Relaxed surfaces of YSc2SbGe6Te12 (C2/m)

Miller indices refer to the conventional cell with roughly a = 7.3 Å, b = 12.6 Å, c = 14.5 Å, beta = 99.5°. A slab's termination, or an adsorbate's site, needn't be the most stable one. Unless it was free, the lattice is the bulk crystal's, which may come from another functional.

A (110) slab with CO added as an adsorbate (1 C, 24 Ge, 1 O, 4 Sb, 8 Sc, 48 Te and 4 Y atoms), relaxed in r2SCAN+rVV10 with the first 45 atoms held:
90
Lattice="14.458 0 0 -1.1897 14.5282 0 0 0 27.7699" pbc="T T F"
Te 7.941 6.656 6.59
Sb 6.203 8.789 6.744
Te 7.356 13.915 6.694
Te 11.738 2.165 7.137
Te 11.28 9.439 7.162
Ge 9.228 11.785 7.229
Ge 10.082 4.302 7.322
Te 0.764 4.931 7.742
Te 0.278 12.259 7.704
Ge 2.471 2.806 8.136
Ge 1.802 10.094 8.137
Te 4.77 0.307 8.277
Te 4.203 7.527 8.294
Sc 6.268 5.545 8.612
Sc 5.574 12.909 8.604
Ge 9.869 0.808 8.731
Te 7.929 3.164 8.759
Te 7.35 10.423 8.883
Ge 9.727 8.254 8.954
Te 10.56 13.059 9.247
Te 11.235 5.749 9.339
Y 13.193 3.447 9.438
Y 12.677 10.819 9.405
Te 0.902 1.279 9.755
Te 0.237 8.549 9.776
Ge 1.52 13.492 9.866
Ge 1.819 6.062 9.985
Te 4.2 3.952 10.066
Te 3.577 11.18 10.084
Sc 5.997 1.651 10.503
Sc 5.406 8.906 10.63
Te 7.398 6.797 10.827
Te 6.785 14.049 10.833
Ge 9.584 4.287 11.113
Ge 9.1 11.606 11.132
Te 11.274 2.127 11.409
Te 10.725 9.396 11.364
Te 0.194 4.856 11.847
Te -0.444 12.144 11.833
Ge 1.171 9.974 12.005
Ge 1.858 2.549 12.083
Te 4.172 0.429 12.416
Te 3.561 7.676 12.418
Sb 5.497 5.327 12.636
Sb 4.798 12.547 12.634
Te 7.309 2.917 12.856
Te 6.733 10.197 12.854
Ge 9.625 0.799 13.187
Ge 9.119 7.904 13.267
Te 10.732 5.729 13.44
Te 10.099 13.02 13.422
Te 0.22 1.227 13.873
Te -0.432 8.481 13.906
Ge 1.198 6.268 14.136
Ge 0.711 13.589 14.158
Te 3.497 3.835 14.422
Te 2.896 11.077 14.446
Sc 4.888 8.969 14.642
Sc 5.47 1.708 14.764
Te 6.721 6.693 15.166
Te 6.09 13.932 15.207
Ge 8.471 11.818 15.284
Ge 8.784 4.385 15.401
Te 10.586 2.065 15.515
Te 10.06 9.329 15.493
Y 11.563 14.426 15.83
Y 12.07 7.052 15.863
Te -0.938 12.125 15.938
Te -0.269 4.818 16.02
Ge 0.575 9.63 16.306
Te 2.954 7.447 16.408
Te 3.55 0.184 16.506
Ge 1.634 2.555 16.552
Sc 4.734 4.968 16.701
Sc 4.026 12.334 16.661
Te 6.728 3.012 16.999
Te 6.087 10.347 16.981
Ge 9.02 0.536 17.136
Ge 8.48 7.789 17.117
Te 9.535 12.938 17.527
Te 10.004 5.621 17.568
Ge 1.028 6.12 18.037
Ge 0.208 13.587 17.955
Te 14.201 1.192 18.127
Te 13.483 8.427 18.108
Sb 4.079 9.103 18.537
Te 2.923 3.95 18.602
C 5.75 5.739 18.657
Te 2.347 11.242 18.684
O 6.259 6.017 19.629

A (110) slab with CO added as an adsorbate (1 C, 24 Ge, 1 O, 4 Sb, 8 Sc, 48 Te and 4 Y atoms), relaxed in r2SCAN+rVV10 with the first 45 atoms held:
90
Lattice="14.458 0 0 -1.1897 14.5282 0 0 0 27.7699" pbc="T T F"
Te 7.941 6.656 6.59
Sb 6.203 8.789 6.744
Te 7.356 13.915 6.694
Te 11.738 2.165 7.137
Te 11.28 9.439 7.162
Ge 9.228 11.785 7.229
Ge 10.082 4.302 7.322
Te 0.764 4.931 7.742
Te 0.278 12.259 7.704
Ge 2.471 2.806 8.136
Ge 1.802 10.094 8.137
Te 4.77 0.307 8.277
Te 4.203 7.527 8.294
Sc 6.268 5.545 8.612
Sc 5.574 12.909 8.604
Ge 9.869 0.808 8.731
Te 7.929 3.164 8.759
Te 7.35 10.423 8.883
Ge 9.727 8.254 8.954
Te 10.56 13.059 9.247
Te 11.235 5.749 9.339
Y 13.193 3.447 9.438
Y 12.677 10.819 9.405
Te 0.902 1.279 9.755
Te 0.237 8.549 9.776
Ge 1.52 13.492 9.866
Ge 1.819 6.062 9.985
Te 4.2 3.952 10.066
Te 3.577 11.18 10.084
Sc 5.997 1.651 10.503
Sc 5.406 8.906 10.63
Te 7.398 6.797 10.827
Te 6.785 14.049 10.833
Ge 9.584 4.287 11.113
Ge 9.1 11.606 11.132
Te 11.274 2.127 11.409
Te 10.725 9.396 11.364
Te 0.194 4.856 11.847
Te -0.444 12.144 11.833
Ge 1.171 9.974 12.005
Ge 1.858 2.549 12.083
Te 4.172 0.429 12.416
Te 3.561 7.676 12.418
Sb 5.497 5.327 12.636
Sb 4.798 12.547 12.634
Te 7.314 2.918 12.852
Te 6.731 10.199 12.856
Ge 9.625 0.798 13.184
Ge 9.119 7.909 13.269
Te 10.733 5.735 13.44
Te 10.1 13.019 13.423
Te 0.201 1.215 13.846
Te -0.428 8.484 13.912
Ge 1.193 6.271 14.135
Ge 0.704 13.587 14.148
Te 3.508 3.825 14.437
Te 2.894 11.092 14.428
Sc 4.873 8.989 14.645
Sc 5.491 1.7 14.765
Te 6.709 6.701 15.191
Te 6.107 13.935 15.194
Ge 8.472 11.819 15.288
Ge 8.78 4.394 15.396
Te 10.594 2.079 15.5
Te 10.057 9.328 15.5
Y 11.559 14.432 15.83
Y 12.072 7.058 15.864
Te -0.943 12.127 15.931
Te -0.272 4.816 16.019
Ge 0.576 9.633 16.318
Te 2.94 7.446 16.382
Te 3.531 0.186 16.485
Ge 1.621 2.554 16.553
Sc 4.718 4.963 16.668
Sc 4.046 12.354 16.698
Te 6.71 3.036 16.995
Te 6.095 10.34 16.989
Ge 9.019 0.564 17.115
Ge 8.49 7.781 17.136
Te 9.524 12.956 17.528
Te 10.017 5.615 17.566
Ge 1.042 6.107 18.034
Ge 0.206 13.574 17.952
Te 14.204 1.18 18.136
Te 13.476 8.436 18.109
Sb 4.091 9.072 18.527
C 4.832 13.556 18.548
Te 2.933 3.964 18.582
Te 2.324 11.186 18.679
O 5.181 14.134 19.454

A (110) slab with CO added as an adsorbate (1 C, 24 Ge, 1 O, 4 Sb, 8 Sc, 48 Te and 4 Y atoms), relaxed in r2SCAN+rVV10 with the first 45 atoms held:
90
Lattice="14.458 0 0 -1.1897 14.5282 0 0 0 27.7699" pbc="T T F"
Te 7.941 6.656 6.59
Sb 6.203 8.789 6.744
Te 7.356 13.915 6.694
Te 11.738 2.165 7.137
Te 11.28 9.439 7.162
Ge 9.228 11.785 7.229
Ge 10.082 4.302 7.322
Te 0.764 4.931 7.742
Te 0.278 12.259 7.704
Ge 2.471 2.806 8.136
Ge 1.802 10.094 8.137
Te 4.77 0.307 8.277
Te 4.203 7.527 8.294
Sc 6.268 5.545 8.612
Sc 5.574 12.909 8.604
Ge 9.869 0.808 8.731
Te 7.929 3.164 8.759
Te 7.35 10.423 8.883
Ge 9.727 8.254 8.954
Te 10.56 13.059 9.247
Te 11.235 5.749 9.339
Y 13.193 3.447 9.438
Y 12.677 10.819 9.405
Te 0.902 1.279 9.755
Te 0.237 8.549 9.776
Ge 1.52 13.492 9.866
Ge 1.819 6.062 9.985
Te 4.2 3.952 10.066
Te 3.577 11.18 10.084
Sc 5.997 1.651 10.503
Sc 5.406 8.906 10.63
Te 7.398 6.797 10.827
Te 6.785 14.049 10.833
Ge 9.584 4.287 11.113
Ge 9.1 11.606 11.132
Te 11.274 2.127 11.409
Te 10.725 9.396 11.364
Te 0.194 4.856 11.847
Te -0.444 12.144 11.833
Ge 1.171 9.974 12.005
Ge 1.858 2.549 12.083
Te 4.172 0.429 12.416
Te 3.561 7.676 12.418
Sb 5.497 5.327 12.636
Sb 4.798 12.547 12.634
Te 7.312 2.915 12.856
Te 6.731 10.197 12.855
Ge 9.621 0.802 13.186
Ge 9.111 7.909 13.258
Te 10.723 5.727 13.445
Te 10.097 13.019 13.418
Te 0.21 1.211 13.866
Te -0.423 8.475 13.918
Ge 1.205 6.268 14.156
Ge 0.71 13.565 14.156
Te 3.508 3.83 14.43
Te 2.89 11.086 14.445
Sc 4.867 8.963 14.66
Sc 5.481 1.7 14.767
Te 6.72 6.695 15.183
Te 6.088 13.932 15.203
Ge 8.466 11.813 15.277
Ge 8.785 4.399 15.395
Te 10.579 2.067 15.516
Te 10.045 9.328 15.49
Y 11.542 14.409 15.83
Y 12.07 7.065 15.864
Te -0.943 12.117 15.936
Te -0.318 4.762 15.961
Te 2.965 7.472 16.392
Ge 0.564 9.574 16.358
Te 3.538 0.185 16.509
Ge 1.56 2.477 16.461
Sc 4.721 4.981 16.652
Sc 4.023 12.335 16.66
Te 6.688 3.046 17.002
Te 6.104 10.372 16.964
Ge 9.006 0.544 17.136
Ge 8.486 7.787 17.137
Te 9.514 12.939 17.529
Te 10.016 5.62 17.57
Ge 0.212 13.558 17.948
Te 14.188 1.176 18.124
Ge 0.976 5.876 18.095
Te 13.426 8.425 18.127
Te 2.908 3.913 18.548
Sb 4.113 9.092 18.509
Te 2.366 11.221 18.69
C -0.363 4.658 19.449
O 13.522 4.558 20.421

A (110) slab with CO added as an adsorbate (1 C, 24 Ge, 1 O, 4 Sb, 8 Sc, 48 Te and 4 Y atoms), relaxed in r2SCAN+rVV10 with the first 45 atoms held:
90
Lattice="14.458 0 0 -1.1897 14.5282 0 0 0 27.7699" pbc="T T F"
Te 7.941 6.656 6.59
Sb 6.203 8.789 6.744
Te 7.356 13.915 6.694
Te 11.738 2.165 7.137
Te 11.28 9.439 7.162
Ge 9.228 11.785 7.229
Ge 10.082 4.302 7.322
Te 0.764 4.931 7.742
Te 0.278 12.259 7.704
Ge 2.471 2.806 8.136
Ge 1.802 10.094 8.137
Te 4.77 0.307 8.277
Te 4.203 7.527 8.294
Sc 6.268 5.545 8.612
Sc 5.574 12.909 8.604
Ge 9.869 0.808 8.731
Te 7.929 3.164 8.759
Te 7.35 10.423 8.883
Ge 9.727 8.254 8.954
Te 10.56 13.059 9.247
Te 11.235 5.749 9.339
Y 13.193 3.447 9.438
Y 12.677 10.819 9.405
Te 0.902 1.279 9.755
Te 0.237 8.549 9.776
Ge 1.52 13.492 9.866
Ge 1.819 6.062 9.985
Te 4.2 3.952 10.066
Te 3.577 11.18 10.084
Sc 5.997 1.651 10.503
Sc 5.406 8.906 10.63
Te 7.398 6.797 10.827
Te 6.785 14.049 10.833
Ge 9.584 4.287 11.113
Ge 9.1 11.606 11.132
Te 11.274 2.127 11.409
Te 10.725 9.396 11.364
Te 0.194 4.856 11.847
Te -0.444 12.144 11.833
Ge 1.171 9.974 12.005
Ge 1.858 2.549 12.083
Te 4.172 0.429 12.416
Te 3.561 7.676 12.418
Sb 5.497 5.327 12.636
Sb 4.798 12.547 12.634
Te 7.311 2.916 12.854
Te 6.73 10.197 12.853
Ge 9.63 0.796 13.187
Ge 9.12 7.903 13.264
Te 10.731 5.73 13.434
Te 10.114 13.025 13.41
Te 0.212 1.212 13.857
Te -0.425 8.482 13.913
Ge 1.195 6.261 14.136
Ge 0.714 13.583 14.155
Te 3.51 3.828 14.439
Te 2.894 11.077 14.447
Sc 4.884 8.969 14.645
Sc 5.486 1.695 14.767
Te 6.709 6.692 15.191
Te 6.098 13.925 15.196
Ge 8.481 11.816 15.267
Ge 8.768 4.379 15.409
Te 10.584 2.064 15.517
Te 10.056 9.325 15.493
Y 11.562 14.421 15.83
Y 12.065 7.047 15.851
Te -0.935 12.12 15.936
Te -0.294 4.787 15.979
Ge 0.576 9.619 16.324
Te 2.944 7.446 16.431
Te 3.553 0.179 16.508
Ge 1.61 2.536 16.537
Sc 4.714 4.959 16.678
Sc 4.035 12.335 16.654
Te 6.105 10.361 16.949
Te 6.71 3.035 16.999
Ge 9.017 0.533 17.134
Ge 8.486 7.786 17.131
Te 9.532 12.934 17.519
Te 10.011 5.619 17.566
Ge 1.02 6.064 18.015
Ge 0.218 13.567 17.954
Te 14.204 1.171 18.133
Te 13.468 8.42 18.103
Sb 4.137 9.084 18.536
Te 2.92 3.956 18.582
Te 2.389 11.21 18.698
C 1.851 7.746 20.371
O 1.387 7.611 21.391

A (110) slab (24 Ge, 4 Sb, 8 Sc, 48 Te and 4 Y atoms), relaxed in HSE06+D4 with the first 45 atoms held:
88
Lattice="14.458 0 0 -1.1897 14.5282 0 0 0 27.7699" pbc="T T F"
Te 7.941 6.656 6.59
Sb 6.203 8.789 6.744
Te 7.356 13.915 6.694
Te 11.738 2.165 7.137
Te 11.28 9.439 7.162
Ge 9.228 11.785 7.229
Ge 10.082 4.302 7.322
Te 0.764 4.931 7.742
Te 0.278 12.259 7.704
Ge 2.471 2.806 8.136
Ge 1.802 10.094 8.137
Te 4.77 0.307 8.277
Te 4.203 7.527 8.294
Sc 6.268 5.545 8.612
Sc 5.574 12.909 8.604
Ge 9.869 0.808 8.731
Te 7.929 3.164 8.759
Te 7.35 10.423 8.883
Ge 9.727 8.254 8.954
Te 10.56 13.059 9.247
Te 11.235 5.749 9.339
Y 13.193 3.447 9.438
Y 12.677 10.819 9.405
Te 0.902 1.279 9.755
Te 0.237 8.549 9.776
Ge 1.52 13.492 9.866
Ge 1.819 6.062 9.985
Te 4.2 3.952 10.066
Te 3.577 11.18 10.084
Sc 5.997 1.651 10.503
Sc 5.406 8.906 10.63
Te 7.398 6.797 10.827
Te 6.785 14.049 10.833
Ge 9.584 4.287 11.113
Ge 9.1 11.606 11.132
Te 11.274 2.127 11.409
Te 10.725 9.396 11.364
Te 0.194 4.856 11.847
Te -0.444 12.144 11.833
Ge 1.171 9.974 12.005
Ge 1.858 2.549 12.083
Te 4.172 0.429 12.416
Te 3.561 7.676 12.418
Sb 5.497 5.327 12.636
Sb 4.798 12.547 12.634
Te 7.229 2.911 12.846
Te 6.679 10.201 12.856
Ge 9.7 0.787 13.24
Ge 9.163 7.894 13.3
Te 10.832 5.796 13.431
Te 10.194 13.043 13.436
Te 0.147 1.206 13.82
Te -0.488 8.499 13.915
Ge 1.12 6.278 14.144
Ge 0.637 13.597 14.149
Te 3.557 3.872 14.445
Te 2.929 11.101 14.454
Sc 4.851 8.972 14.622
Sc 5.453 1.689 14.751
Te 6.655 6.707 15.144
Te 6.058 13.923 15.147
Ge 8.519 11.839 15.24
Ge 8.753 4.374 15.425
Te 10.066 9.337 15.533
Te 10.612 2.078 15.571
Y 11.583 14.448 15.849
Y 12.058 7.059 15.883
Te -0.964 12.119 15.944
Te -0.326 4.811 16.011
Ge 0.591 9.635 16.262
Te 3 7.451 16.435
Te 3.629 0.189 16.582
Ge 1.66 2.541 16.6
Sc 4.743 4.962 16.68
Sc 4.053 12.343 16.655
Te 6.098 10.342 16.911
Te 6.714 3.008 16.975
Ge 9.002 0.519 17.11
Ge 8.442 7.798 17.106
Te 9.53 12.95 17.504
Te 9.973 5.647 17.572
Ge 0.257 13.553 17.935
Ge 0.987 6.141 18
Te 13.53 8.427 18.092
Te 14.244 1.145 18.161
Sb 4.14 9.107 18.5
Te 2.953 3.977 18.577
Te 2.401 11.228 18.666

A (110) slab with CO added as an adsorbate (1 C, 24 Ge, 1 O, 4 Sb, 8 Sc, 48 Te and 4 Y atoms), relaxed in HSE06+D4 with the first 45 atoms held:
90
Lattice="14.458 0 0 -1.1897 14.5282 0 0 0 27.7699" pbc="T T F"
Te 7.941 6.656 6.59
Sb 6.203 8.789 6.744
Te 7.356 13.915 6.694
Te 11.738 2.165 7.137
Te 11.28 9.439 7.162
Ge 9.228 11.785 7.229
Ge 10.082 4.302 7.322
Te 0.764 4.931 7.742
Te 0.278 12.259 7.704
Ge 2.471 2.806 8.136
Ge 1.802 10.094 8.137
Te 4.77 0.307 8.277
Te 4.203 7.527 8.294
Sc 6.268 5.545 8.612
Sc 5.574 12.909 8.604
Ge 9.869 0.808 8.731
Te 7.929 3.164 8.759
Te 7.35 10.423 8.883
Ge 9.727 8.254 8.954
Te 10.56 13.059 9.247
Te 11.235 5.749 9.339
Y 13.193 3.447 9.438
Y 12.677 10.819 9.405
Te 0.902 1.279 9.755
Te 0.237 8.549 9.776
Ge 1.52 13.492 9.866
Ge 1.819 6.062 9.985
Te 4.2 3.952 10.066
Te 3.577 11.18 10.084
Sc 5.997 1.651 10.503
Sc 5.406 8.906 10.63
Te 7.398 6.797 10.827
Te 6.785 14.049 10.833
Ge 9.584 4.287 11.113
Ge 9.1 11.606 11.132
Te 11.274 2.127 11.409
Te 10.725 9.396 11.364
Te 0.194 4.856 11.847
Te -0.444 12.144 11.833
Ge 1.171 9.974 12.005
Ge 1.858 2.549 12.083
Te 4.172 0.429 12.416
Te 3.561 7.676 12.418
Sb 5.497 5.327 12.636
Sb 4.798 12.547 12.634
Te 7.229 2.915 12.843
Te 6.676 10.203 12.859
Ge 9.704 0.791 13.238
Ge 9.157 7.899 13.297
Te 10.828 5.802 13.435
Te 10.193 13.045 13.443
Te 0.136 1.218 13.823
Te -0.495 8.506 13.917
Ge 1.109 6.283 14.145
Ge 0.628 13.607 14.145
Te 2.924 11.117 14.438
Te 3.554 3.877 14.451
Sc 4.834 8.993 14.625
Sc 5.453 1.695 14.746
Te 6.641 6.715 15.143
Te 6.066 13.941 15.142
Ge 8.504 11.854 15.248
Ge 8.756 4.388 15.419
Te 10.049 9.346 15.535
Te 10.631 2.101 15.554
Y 12.042 7.076 15.886
Te -0.976 12.124 15.938
Y 11.577 14.455 15.855
Te -0.345 4.831 16.02
Ge 0.589 9.651 16.258
Te 2.99 7.453 16.433
Te 3.611 0.202 16.573
Ge 1.653 2.568 16.623
Sc 4.736 4.97 16.685
Sc 4.06 12.371 16.688
Te 6.089 10.339 16.927
Te 6.708 3.008 16.977
Ge 9.009 0.556 17.081
Ge 8.425 7.803 17.104
Te 9.514 12.972 17.509
Te 9.965 5.657 17.575
Ge 0.25 13.552 17.932
Ge 0.96 6.174 18.005
Te 13.517 8.452 18.09
Te 14.238 1.142 18.173
Sb 4.123 9.101 18.506
Te 2.943 4.006 18.593
C 4.971 13.469 18.564
Te 2.369 11.215 18.669
O 5.367 13.982 19.481
